Relaxed point defects in YInTe3 (R3m)

Each is one defect in a periodic cell, named by the atoms that it adds and removes. Nearby atoms may have rearranged, and its site needn't be the most stable one. Unless it was free, the lattice is the bulk crystal's, which may come from another functional.

Te in place of one In atom (In9Te31Y10, charge +1), relaxed in r2SCAN+rVV10:
50
Lattice="-11.0322 3.8217 0 -2.2064 6.3695 -10.4697 -2.2064 -8.9172 -10.4697" pbc="T T T"
Y -6.625 -1.258 -19.378
Te -13.229 -0.006 -17.617
Te -4.418 0.015 -17.591
Te -8.802 0.055 -17.587
In -6.624 -3.853 -14.86
In -13.248 -0.003 -14.868
In -8.844 -0.019 -14.832
In -4.45 -0.017 -14.835
In -11.066 3.81 -14.841
Te -6.623 3.839 -14.838
Te -8.829 -2.574 -13.602
Te -4.424 -2.574 -13.6
Te -13.224 -2.532 -13.591
Te -11.053 1.264 -13.588
Te -13.273 5.085 -13.588
Te -6.649 1.144 -13.382
Te -8.972 5.128 -13.385
Te -8.847 -5.106 -10.559
Te -6.624 -1.208 -10.582
Te -10.976 6.373 -10.566
Te -4.414 -5.087 -10.547
Te -10.991 -1.289 -10.542
Te -13.213 2.56 -10.535
Te -8.809 2.551 -10.508
Te -4.394 2.561 -10.535
Te -6.599 6.357 -10.516
Y -6.655 -3.819 -8.997
Y -2.168 -3.841 -8.972
Y -11.028 -3.822 -8.917
Y -8.836 0.019 -8.891
Y -4.39 0.026 -8.946
Y -11.02 3.824 -8.912
Y -6.604 3.816 -8.884
Y -2.185 3.805 -8.922
Y -8.788 7.654 -8.907
Te -4.425 -2.582 -7.252
Te -8.809 -2.539 -7.127
Te -6.602 1.237 -7.1
Te -11.064 1.289 -7.109
Te -2.207 1.259 -7.112
Te -8.816 5.106 -7.128
Te -4.383 5.097 -7.138
In -11.026 1.268 -4.359
In -2.188 1.285 -4.356
In -8.832 5.083 -4.386
In -6.624 1.252 -4.343
Te -8.827 2.549 -3.11
Te -4.41 2.527 -3.106
Te -2.077 -1.207 -2.927
Te -0.019 -0.007 -0.076

Y in place of one Te atom (In10Te29Y11, charge +1), relaxed in r2SCAN+rVV10:
50
Lattice="-11.0322 3.8217 0 -2.2064 6.3695 -10.4697 -2.2064 -8.9172 -10.4697" pbc="T T T"
Te -4.441 -2.507 -20.89
Y -6.72 -1.158 -19.341
Y -10.979 -1.117 -19.344
Te -4.398 0.133 -17.72
Te -8.817 0.165 -17.538
Te -13.092 0.256 -17.533
In -4.625 0.056 -14.99
In -10.95 3.766 -14.904
In -9.008 -0.006 -14.766
In -6.795 -3.749 -14.68
In -13.619 -0.131 -14.749
Te -13.292 5.199 -13.937
Te -9.152 -2.588 -13.616
Te -11.256 1.273 -13.613
Te -6.713 1.318 -13.587
Te -8.778 5.123 -13.623
Te -4.604 -2.325 -13.55
Y -13.309 7.745 -12.043
Te -11.054 -1.209 -10.656
Te -4.453 -5.073 -10.632
Te -8.8 -5.02 -10.596
Te -13.255 2.736 -10.593
Te -8.756 2.691 -10.596
Te -6.498 -1.163 -10.541
Te -6.636 6.458 -10.537
Te -11.069 6.58 -10.483
Te -4.36 2.705 -10.357
Y -2.277 -3.732 -9.113
Y -8.776 0.079 -9.089
Y -10.947 -3.697 -8.956
Y -6.609 -3.729 -8.964
Y -11.005 3.957 -8.985
Y -4.345 0.071 -8.803
Y -6.701 3.997 -8.812
Y -2.149 3.94 -8.427
Te -11.039 1.321 -7.473
Te -8.792 -2.387 -7.184
Te -6.656 1.354 -7.167
Te -4.385 -2.506 -7.142
Te -8.891 5.243 -7.105
Te -2.085 1.29 -6.955
Te -4.484 5.258 -6.999
In -10.943 1.366 -4.83
In -4.342 -2.528 -4.373
In -6.279 1.264 -4.44
In -1.254 2.204 -4.341
In -9.45 5.184 -4.291
Te -2.038 -1.047 -3.533
Te -8.726 2.5 -3.409
Te -4.11 2.575 -3.182

Y in place of one Te atom (In10Te29Y11, charge +3), relaxed in r2SCAN+rVV10:
50
Lattice="-11.0322 3.8217 0 -2.2064 6.3695 -10.4697 -2.2064 -8.9172 -10.4697" pbc="T T T"
Y -6.667 -1.325 -19.21
Te -13.285 -0.066 -17.752
Te -8.904 0.009 -17.489
Te -4.447 -0.134 -17.339
In -13.298 0.046 -15.109
In -6.755 -3.939 -14.771
In -8.725 -0.036 -14.746
In -11.065 4.002 -14.69
In -4.455 0.181 -14.589
Te -8.584 4.919 -13.816
Te -4.462 -2.559 -13.67
Te -13.311 -2.491 -13.715
Te -11.114 1.278 -13.703
Te -6.704 1.569 -13.704
Te -8.818 -2.518 -13.415
Te -13.244 5.131 -13.321
Y -13.301 0.012 -11.793
Te -2.295 -8.842 -10.503
Te -4.522 2.536 -10.521
Te -11.032 6.327 -10.486
Te -6.575 6.393 -10.486
Te -8.857 -5.023 -10.445
Te -8.895 2.547 -10.419
Te -6.643 -1.274 -10.304
Te -4.41 -4.942 -10.081
Te -2.312 -1.345 -10.109
Te -11.148 -1.111 -10.148
Y -2.285 3.81 -8.979
Y -6.686 3.868 -8.852
Y -8.799 7.616 -8.928
Y -11.137 -3.841 -8.83
Y -4.549 0.191 -8.774
Y -6.854 -3.784 -8.708
Y -8.762 0.121 -8.663
Y -10.981 3.873 -8.731
Y -2.255 -3.765 -8.162
Te -2.254 1.315 -7.052
Te -8.976 -2.501 -6.973
Te -4.428 5.055 -7.038
Te -8.821 5.176 -6.994
Te -6.611 1.4 -6.9
Te -10.943 1.388 -6.811
In -4.374 -2.578 -5.389
In -2.39 1.194 -4.303
In -8.746 5.064 -4.248
In -6.687 1.223 -4.121
In -11.11 1.363 -4.048
Te -2.507 -1.375 -3.232
Te -4.445 2.543 -2.913
Te -8.85 2.589 -2.878

Y in place of one Te atom (In10Te29Y11, charge +5), loosely relaxed in r2SCAN+rVV10:
50
Lattice="-11.0322 3.8217 0 -2.2064 6.3695 -10.4697 -2.2064 -8.9172 -10.4697" pbc="T T T"
Y -6.661 -1.337 -19.411
Te -13.308 0.023 -17.936
Te -4.466 -0.123 -17.554
Te -8.917 -0.25 -17.549
In -13.307 0.012 -15.292
In -6.79 -3.912 -14.929
In -11.151 4.035 -14.884
In -8.836 -0.057 -14.81
In -4.496 0.169 -14.828
In -6.771 3.896 -14.659
Te -4.472 -2.554 -13.896
Te -11.172 1.334 -13.886
Te -13.289 -2.443 -13.802
Te -8.848 -2.544 -13.519
Te -6.737 1.283 -13.53
Te -13.34 5.106 -13.478
Te -8.989 5.126 -13.458
Y -13.357 0.107 -11.932
Te -2.266 -8.785 -10.674
Te -11.121 6.376 -10.645
Te -6.633 6.371 -10.607
Te -8.756 -4.964 -10.525
Te -4.544 2.391 -10.536
Te -8.933 2.491 -10.514
Te -11.132 -1.048 -10.353
Te -4.51 -4.937 -10.345
Te -2.386 -1.243 -10.295
Y -2.33 3.897 -9.124
Y -8.873 7.621 -9.086
Y -11.09 -3.767 -9.024
Y -6.698 3.837 -8.961
Y -11.027 3.955 -8.905
Y -6.77 -4.075 -8.534
Y -9.146 0.316 -8.53
Y -4.291 0.256 -8.508
Y -2.367 -3.76 -8.364
Te -8.944 -2.432 -7.18
Te -4.466 5.067 -7.195
Te -8.841 5.174 -7.148
Te -4.7 -2.401 -6.968
Te -6.709 1.353 -7.034
Te -2.073 1.522 -7.043
Te -11.23 1.562 -6.848
In -8.786 5.085 -4.404
In -6.729 1.287 -4.25
In -2.393 1.267 -4.305
In -11.114 1.357 -4.075
Te -2.344 -1.219 -2.975
Te -8.862 2.646 -2.993
Te -4.508 2.586 -3.031

Y in place of one Te atom (In10Te29Y11, charge -1), relaxed in r2SCAN+rVV10:
50
Lattice="-11.0322 3.8217 0 -2.2064 6.3695 -10.4697 -2.2064 -8.9172 -10.4697" pbc="T T T"
Y -6.529 -1.337 -18.926
Te -13.229 -0.044 -17.631
Te -8.84 -0.004 -17.499
Te -4.201 -0.026 -17.519
In -13.268 0.038 -14.856
In -6.59 -3.775 -14.793
In -4.321 0.046 -14.754
In -11.02 3.823 -14.772
In -8.78 -0.077 -14.73
Te -13.123 -2.616 -13.91
Te -8.854 -2.643 -13.668
Te -6.568 1.334 -13.664
Te -8.816 5.146 -13.662
Te -4.399 -2.539 -13.554
Te -11.024 1.231 -13.606
Te -13.185 5.13 -13.611
Te -8.638 2.444 -10.695
Te -10.935 -1.357 -10.569
Te -6.576 -1.428 -10.617
Te -13.123 2.428 -10.583
Te -4.323 2.539 -10.646
Te -10.886 6.352 -10.627
Te -8.735 -5.22 -10.537
Te -13.197 -5.04 -10.469
Te -6.439 6.36 -10.388
Te -4.285 -5.188 -10.336
Y -4.391 -0.089 -9.092
Y -10.792 3.7 -9.064
Y -8.712 -0.025 -8.961
Y -2.109 3.735 -9.046
Y -6.617 -3.855 -8.877
Y -10.848 -3.832 -8.904
Y -6.553 3.639 -8.904
Y -1.927 -3.798 -8.82
Y -8.798 7.533 -8.822
Te -2.074 1.139 -7.484
Te -4.297 -2.601 -7.205
Te -6.461 1.113 -7.197
Te -8.71 4.971 -7.156
Te -8.729 -2.561 -7.089
Te -10.824 1.274 -7.107
Te -4.282 4.878 -7.093
In -2.055 1.261 -4.836
In -4.493 -2.474 -4.453
In -7.173 1.516 -4.359
In -10.295 1.565 -4.152
In -8.672 4.217 -4.229
Te -4.311 2.417 -3.52
Te -2.129 -1.232 -3.446
Y -2.166 1.333 -1.609

Y in place of one Te atom (In10Te29Y11, charge +2, atomic moments summing to 0.6 μB), relaxed in r2SCAN+rVV10:
50
Lattice="-11.0322 3.8217 0 -2.2064 6.3695 -10.4697 -2.2064 -8.9172 -10.4697" pbc="T T T"
Y -6.668 -1.307 -19.211
Te -13.291 -0.056 -17.674
Te -8.89 0.016 -17.466
Te -4.45 -0.104 -17.36
In -13.285 0.022 -15.01
In -6.774 -3.93 -14.772
In -8.697 -0.029 -14.716
In -11.056 3.991 -14.683
In -4.452 0.186 -14.614
Te -8.57 4.921 -13.844
Te -4.517 -2.532 -13.68
Te -11.051 1.292 -13.669
Te -6.67 1.601 -13.719
Te -13.298 -2.561 -13.644
Te -8.828 -2.53 -13.4
Te -13.246 5.138 -13.335
Y -13.321 0.051 -11.806
Te -2.284 -8.857 -10.476
Te -4.514 2.552 -10.495
Te -11.022 6.337 -10.459
Te -6.594 6.398 -10.468
Te -8.848 -5.025 -10.411
Te -8.91 2.552 -10.423
Te -6.651 -1.269 -10.306
Te -2.314 -1.291 -10.151
Te -11.12 -1.16 -10.226
Te -4.456 -4.974 -10.146
Y -2.271 3.812 -8.942
Y -6.7 3.865 -8.851
Y -8.808 7.632 -8.884
Y -11.13 -3.834 -8.802
Y -4.556 0.182 -8.773
Y -6.821 -3.78 -8.702
Y -8.805 0.108 -8.685
Y -10.999 3.866 -8.722
Y -2.241 -3.789 -8.319
Te -8.964 -2.501 -6.972
Te -2.268 1.306 -7.044
Te -4.45 5.056 -7.04
Te -8.827 5.166 -6.981
Te -6.64 1.387 -6.918
Te -10.985 1.363 -6.835
In -4.312 -2.591 -5.444
In -2.367 1.214 -4.289
In -8.753 5.062 -4.232
In -6.691 1.213 -4.14
In -11.104 1.37 -4.069
Te -2.506 -1.37 -3.249
Te -4.462 2.543 -2.931
Te -8.836 2.576 -2.876

Y in place of one Te atom (In10Te29Y11, charge +4, atomic moments summing to 0.6 μB), relaxed in r2SCAN+rVV10:
50
Lattice="-11.0322 3.8217 0 -2.2064 6.3695 -10.4697 -2.2064 -8.9172 -10.4697" pbc="T T T"
Y -6.665 -1.33 -19.409
Te -13.309 0.02 -17.886
Te -4.469 -0.104 -17.57
Te -8.896 -0.245 -17.536
In -13.307 -0.003 -15.231
In -6.807 -3.897 -14.926
In -4.494 0.178 -14.853
In -11.164 4.041 -14.888
In -8.808 -0.042 -14.782
In -6.777 3.909 -14.666
Te -4.497 -2.544 -13.91
Te -11.152 1.341 -13.883
Te -13.289 -2.477 -13.753
Te -8.856 -2.549 -13.502
Te -6.693 1.298 -13.517
Te -13.359 5.127 -13.491
Te -9.004 5.137 -13.457
Y -13.362 0.132 -11.938
Te -2.259 -8.793 -10.657
Te -11.109 6.382 -10.614
Te -6.642 6.362 -10.598
Te -8.767 -4.968 -10.5
Te -4.54 2.408 -10.511
Te -8.935 2.489 -10.523
Te -4.541 -4.972 -10.39
Te -11.117 -1.073 -10.387
Te -2.388 -1.204 -10.321
Y -2.32 3.901 -9.1
Y -8.865 7.629 -9.052
Y -11.083 -3.763 -8.998
Y -6.709 3.832 -8.955
Y -11.034 3.941 -8.898
Y -6.736 -4.082 -8.546
Y -2.371 -3.775 -8.474
Y -4.288 0.245 -8.503
Y -9.179 0.299 -8.548
Te -8.918 -2.435 -7.193
Te -4.477 5.062 -7.195
Te -6.731 1.338 -7.052
Te -8.844 5.163 -7.139
Te -4.662 -2.423 -6.981
Te -2.076 1.515 -7.036
Te -11.267 1.527 -6.876
In -8.793 5.102 -4.392
In -6.732 1.282 -4.269
In -2.388 1.279 -4.292
In -11.101 1.376 -4.108
Te -2.335 -1.217 -2.984
Te -4.527 2.588 -3.044
Te -8.843 2.652 -2.999

Y in place of one Te atom (In10Te29Y11, charge -2, atomic moments summing to 0.6 μB), relaxed in r2SCAN+rVV10:
50
Lattice="-11.0322 3.8217 0 -2.2064 6.3695 -10.4697 -2.2064 -8.9172 -10.4697" pbc="T T T"
Y -6.519 -1.336 -19.06
Te -13.223 -0.048 -17.632
Te -8.802 -0.024 -17.515
Te -4.224 -0.038 -17.541
In -13.287 0.033 -14.851
In -6.602 -3.778 -14.81
In -4.303 0.06 -14.779
In -11.02 3.819 -14.782
In -8.782 -0.059 -14.745
Te -13.1 -2.611 -13.883
Te -8.847 -2.627 -13.673
Te -6.556 1.325 -13.664
Te -8.819 5.139 -13.675
Te -4.42 -2.525 -13.564
Te -11.04 1.239 -13.61
Te -13.166 5.133 -13.607
Te -8.653 2.451 -10.682
Te -10.937 -1.357 -10.575
Te -6.576 -1.42 -10.597
Te -13.12 2.441 -10.567
Te -4.319 2.532 -10.633
Te -10.889 6.356 -10.604
Te -8.731 -5.216 -10.534
Te -13.153 -5.079 -10.509
Te -4.285 -5.14 -10.373
Te -6.489 6.326 -10.432
Y -4.385 -0.088 -9.068
Y -8.718 -0.025 -8.958
Y -10.803 3.71 -9.042
Y -2.109 3.745 -9.025
Y -6.608 -3.872 -8.873
Y -10.869 -3.841 -8.91
Y -6.549 3.652 -8.902
Y -1.944 -3.81 -8.828
Y -8.775 7.535 -8.823
Te -2.079 1.147 -7.433
Te -4.299 -2.609 -7.202
Te -6.47 1.119 -7.193
Te -8.737 -2.566 -7.097
Te -10.83 1.266 -7.108
Te -4.287 4.913 -7.108
Te -8.707 4.973 -7.146
In -2.057 1.247 -4.77
In -4.471 -2.473 -4.441
In -7.181 1.512 -4.347
In -10.285 1.575 -4.154
In -8.664 4.228 -4.223
Te -4.335 2.423 -3.509
Te -2.109 -1.273 -3.409
Y -2.166 1.317 -1.584

In in place of one Te atom (In11Te29Y10, charge +1), relaxed in r2SCAN+rVV10:
50
Lattice="-11.0322 3.8217 0 -2.2064 6.3695 -10.4697 -2.2064 -8.9172 -10.4697" pbc="T T T"
Y -6.591 -1.241 -19.471
Te -13.234 -0.019 -17.669
Te -8.802 -0.003 -17.65
Te -4.427 -0.109 -17.461
In -5.966 -3.952 -15.002
In -13.917 -0.143 -14.955
In -8.993 -0.077 -14.878
In -11.083 3.71 -14.852
In -6.663 3.801 -14.838
In -4.535 -0.028 -14.619
Te -8.471 -2.65 -13.8
Te -11.386 1.107 -13.779
Te -13.146 -2.6 -13.668
Te -6.844 1.284 -13.567
Te -8.882 5.048 -13.604
Te -13.228 5.091 -13.602
In -4.376 -2.034 -12.28
Te -4.391 -4.872 -10.69
Te -8.817 -5.068 -10.57
Te -13.219 -5.019 -10.617
Te -4.404 2.474 -10.567
Te -8.863 2.558 -10.56
Te -11.008 6.367 -10.593
Te -6.585 6.399 -10.591
Te -11.039 -1.263 -10.508
Te -6.592 -1.235 -10.514
Te -13.23 2.506 -10.48
Y -6.6 3.83 -8.992
Y -2.192 3.877 -9.022
Y -8.81 7.661 -8.969
Y -11.027 -3.837 -8.918
Y -6.67 -3.833 -8.89
Y -8.883 0.059 -8.898
Y -10.976 3.914 -8.895
Y -2.178 -3.912 -8.794
Y -4.392 0.061 -8.792
Te -4.399 5.13 -7.254
Te -8.762 5.125 -7.167
Te -4.423 -2.565 -7.117
Te -8.837 -2.501 -7.143
Te -11.039 1.34 -7.124
Te -6.642 1.318 -7.136
Te -2.162 1.347 -7.121
In -6.594 1.233 -4.378
In -11.009 1.267 -4.365
In -8.647 5.087 -4.405
In -2.127 1.16 -4.35
Te -4.344 2.489 -3.182
Te -2.216 -1.369 -3.111
Te -8.785 2.543 -3.143

In in place of one Te atom (In11Te29Y10, charge +3), relaxed in r2SCAN+rVV10:
50
Lattice="-11.0322 3.8217 0 -2.2064 6.3695 -10.4697 -2.2064 -8.9172 -10.4697" pbc="T T T"
Y -6.868 -1.175 -19.098
Te -13.297 -0.039 -17.649
Te -4.42 -0.04 -17.605
Te -9.03 0.078 -17.519
In -6.595 -3.855 -14.886
In -13.263 0.117 -14.882
In -8.83 -0.046 -14.762
In -4.425 -0.027 -14.832
In -6.637 3.769 -14.82
In -11.014 3.807 -14.709
Te -13.229 -2.613 -13.881
Te -8.824 -2.629 -13.618
Te -4.444 -2.572 -13.575
Te -6.616 1.23 -13.566
Te -13.268 5.071 -13.578
Te -11.053 1.226 -13.537
Te -8.787 5.087 -13.527
In -13.242 -3.466 -10.996
Te -6.651 -1.324 -10.587
Te -13.252 2.49 -10.571
Te -8.785 2.511 -10.606
Te -11.092 6.381 -10.56
Te -4.392 -5.172 -10.542
Te -8.899 -5.051 -10.507
Te -11.062 -1.353 -10.541
Te -4.357 2.545 -10.542
Te -6.519 6.419 -10.528
Y -4.453 -0.064 -8.979
Y -11.004 3.75 -9.009
Y -6.6 3.817 -8.973
Y -8.864 7.625 -8.989
Y -6.628 -3.804 -8.916
Y -2.211 -3.788 -8.87
Y -8.78 0.028 -8.924
Y -2.222 3.509 -8.743
Y -10.803 -3.726 -8.639
Te -11.003 1.254 -7.158
Te -6.598 1.293 -7.153
Te -8.833 5.082 -7.225
Te -4.368 5.074 -7.183
Te -4.432 -2.564 -7.111
Te -2.209 1.043 -7.115
Te -8.682 -2.446 -7.016
In -8.713 4.968 -4.504
In -11.034 1.222 -4.411
In -6.636 1.205 -4.402
In -2.329 1.155 -4.374
Te -2.184 -1.342 -3.093
Te -8.847 2.508 -3.144
Te -4.453 2.529 -3.146

In in place of one Y atom (In11Te30Y9, charge -2), relaxed in r2SCAN+rVV10:
50
Lattice="-11.0322 3.8217 0 -2.2064 6.3695 -10.4697 -2.2064 -8.9172 -10.4697" pbc="T T T"
Y -6.585 -1.258 -19.373
Te -13.2 -0.002 -17.594
Te -8.79 0.023 -17.56
Te -4.379 0.022 -17.561
In -6.644 -3.829 -14.963
In -13.273 0.007 -14.824
In -8.863 -0.012 -14.807
In -4.436 -0.023 -14.806
In -11.034 3.785 -14.803
In -6.65 3.804 -14.795
Te -8.862 -2.59 -13.642
Te -4.467 -2.568 -13.564
Te -13.24 5.069 -13.558
Te -13.33 -2.531 -13.518
Te -11.064 1.252 -13.511
Te -6.646 1.255 -13.541
Te -8.846 5.066 -13.524
Te -8.961 2.431 -10.618
Te -4.259 2.472 -10.584
Te -6.568 6.575 -10.617
Te -8.804 -5.061 -10.499
Te -4.395 -5.037 -10.486
Te -11.033 -1.288 -10.479
Te -6.611 -1.267 -10.487
Te -13.213 2.552 -10.475
Te -10.98 6.376 -10.513
In -6.626 3.852 -9.25
Y -11.021 -3.842 -8.897
Y -6.608 -3.81 -8.884
Y -2.189 -3.808 -8.874
Y -8.81 0.015 -8.877
Y -4.407 0.024 -8.884
Y -10.969 3.83 -8.891
Y -2.182 3.816 -8.912
Y -8.781 7.636 -8.896
Te -6.605 1.397 -7.178
Te -8.678 5.058 -7.177
Te -4.425 5.1 -7.214
Te -8.822 -2.559 -7.083
Te -4.397 -2.538 -7.077
Te -11.018 1.292 -7.076
Te -2.178 1.27 -7.096
In -6.65 1.207 -4.457
In -8.948 5.152 -4.459
In -11.045 1.267 -4.326
In -2.258 1.275 -4.341
Te -8.818 2.576 -3.175
Te -4.482 2.57 -3.15
Te -2.233 -1.287 -3.072
Te -11.005 3.824 -0.058

In in place of one Y atom (In11Te30Y9, charge -1, atomic moments summing to 0.6 μB), relaxed in r2SCAN+rVV10:
50
Lattice="-11.0322 3.8217 0 -2.2064 6.3695 -10.4697 -2.2064 -8.9172 -10.4697" pbc="T T T"
Y -6.581 -1.265 -19.364
Te -13.217 0.014 -17.567
Te -8.798 0.009 -17.569
Te -4.382 0.016 -17.559
In -6.644 -3.823 -14.945
In -13.279 -0.004 -14.81
In -8.857 -0.018 -14.82
In -4.439 -0.012 -14.807
In -11.046 3.802 -14.802
In -6.649 3.81 -14.801
Te -13.278 -2.556 -13.56
Te -8.861 -2.585 -13.626
Te -4.465 -2.563 -13.567
Te -13.255 5.083 -13.552
Te -11.059 1.255 -13.542
Te -6.651 1.258 -13.546
Te -8.849 5.089 -13.547
Te -8.88 2.503 -10.563
Te -4.322 2.51 -10.562
Te -6.59 6.481 -10.573
Te -8.8 -5.08 -10.5
Te -4.388 -5.07 -10.498
Te -11.009 -1.265 -10.491
Te -6.606 -1.278 -10.499
Te -13.214 2.553 -10.495
Te -11.009 6.385 -10.511
In -6.605 3.846 -9.267
Y -11.01 -3.82 -8.898
Y -6.6 -3.822 -8.89
Y -2.181 -3.811 -8.884
Y -8.796 0.005 -8.872
Y -4.409 0.002 -8.885
Y -11.006 3.846 -8.881
Y -2.189 3.839 -8.896
Y -8.811 7.644 -8.885
Te -6.598 1.391 -7.183
Te -8.706 5.056 -7.184
Te -4.47 5.076 -7.203
Te -8.81 -2.554 -7.083
Te -4.395 -2.545 -7.082
Te -11.018 1.29 -7.086
Te -2.195 1.285 -7.097
In -6.646 1.228 -4.46
In -8.894 5.11 -4.462
In -11.048 1.27 -4.337
In -2.25 1.275 -4.347
Te -8.819 2.56 -3.158
Te -4.472 2.564 -3.152
Te -2.231 -1.279 -3.083
Te -10.995 3.835 -0.05
